Relaxed point defects in Hf9N18Zn8 (P3m1)

Each is one defect in a periodic cell, named by the atoms that it adds and removes. Nearby atoms may have rearranged, and its site needn't be the most stable one. Unless it was free, the lattice is the bulk crystal's, which may come from another functional.

One interstitial H atom (HHf18N36Zn16), relaxed in r2SCAN with the lattice free:
71
Lattice="4.8696 8.4343 0 4.8696 -8.4343 0 0 -16.8687 -10.556" pbc="T T T"
Hf 3.239 -15.014 -10.515
Hf 6.504 -15.014 -10.515
Hf 4.872 -12.187 -10.515
N 4.872 -19.695 -9.608
N 3.243 -16.908 -9.583
N 6.5 -16.908 -9.583
N 1.602 -14.064 -9.583
N 8.142 -14.064 -9.583
N 3.23 -11.244 -9.583
N 6.514 -11.244 -9.583
N 4.872 -8.449 -9.613
N 4.872 -14.072 -9.528
H 4.872 -8.449 -8.591
Zn 4.872 -19.695 -7.678
Zn 3.204 -16.87 -7.659
Zn 6.54 -16.87 -7.659
Zn 1.614 -14.117 -7.659
Zn 8.129 -14.117 -7.659
Zn 3.282 -11.228 -7.659
Zn 6.461 -11.228 -7.659
Zn 4.872 -14.072 -7.606
N 1.618 -10.328 -6.662
N 8.126 -10.328 -6.662
N 4.872 -4.691 -6.662
N 4.872 -15.947 -6.619
N 3.248 -13.134 -6.619
N 6.496 -13.134 -6.619
N 4.872 -10.431 -6.582
N 3.155 -7.458 -6.582
N 6.589 -7.458 -6.582
Hf 3.301 -9.356 -5.355
Hf 6.443 -9.356 -5.355
Hf 4.872 -6.635 -5.355
Hf 3.244 -3.766 -5.293
Hf 6.499 -3.766 -5.293
Hf 4.872 -0.947 -5.293
Hf 4.872 -12.187 -5.244
Hf 1.635 -6.58 -5.244
Hf 8.109 -6.58 -5.245
N 4.872 -8.449 -4.435
N 4.872 -14.072 -4.256
N 3.232 -11.255 -4.305
N 6.511 -11.255 -4.305
N 1.622 -8.466 -4.305
N 8.122 -8.466 -4.305
N 3.261 -5.626 -4.305
N 6.482 -5.626 -4.305
N 4.872 -2.826 -4.32
Zn 3.246 -5.702 -2.388
Zn 6.498 -5.702 -2.388
Zn 1.568 -2.796 -2.388
Zn 4.872 -2.826 -2.392
Zn 8.176 -2.796 -2.388
Zn 3.194 0.02 -2.388
Zn 6.55 0.02 -2.388
Zn 4.872 2.797 -2.331
N 4.872 -4.704 -1.375
N 3.246 -1.887 -1.375
N 6.498 -1.887 -1.375
N 4.872 -10.41 -1.277
N 3.173 -7.469 -1.277
N 6.57 -7.469 -1.277
N 1.625 -4.701 -1.332
N 8.119 -4.701 -1.332
N 4.872 0.923 -1.332
Hf 4.872 -6.584 -0.126
Hf 1.617 -0.947 -0.126
Hf 8.127 -0.947 -0.126
Hf 3.24 -3.768 -0.009
Hf 6.503 -3.768 -0.009
Hf 4.872 -0.942 -0.009
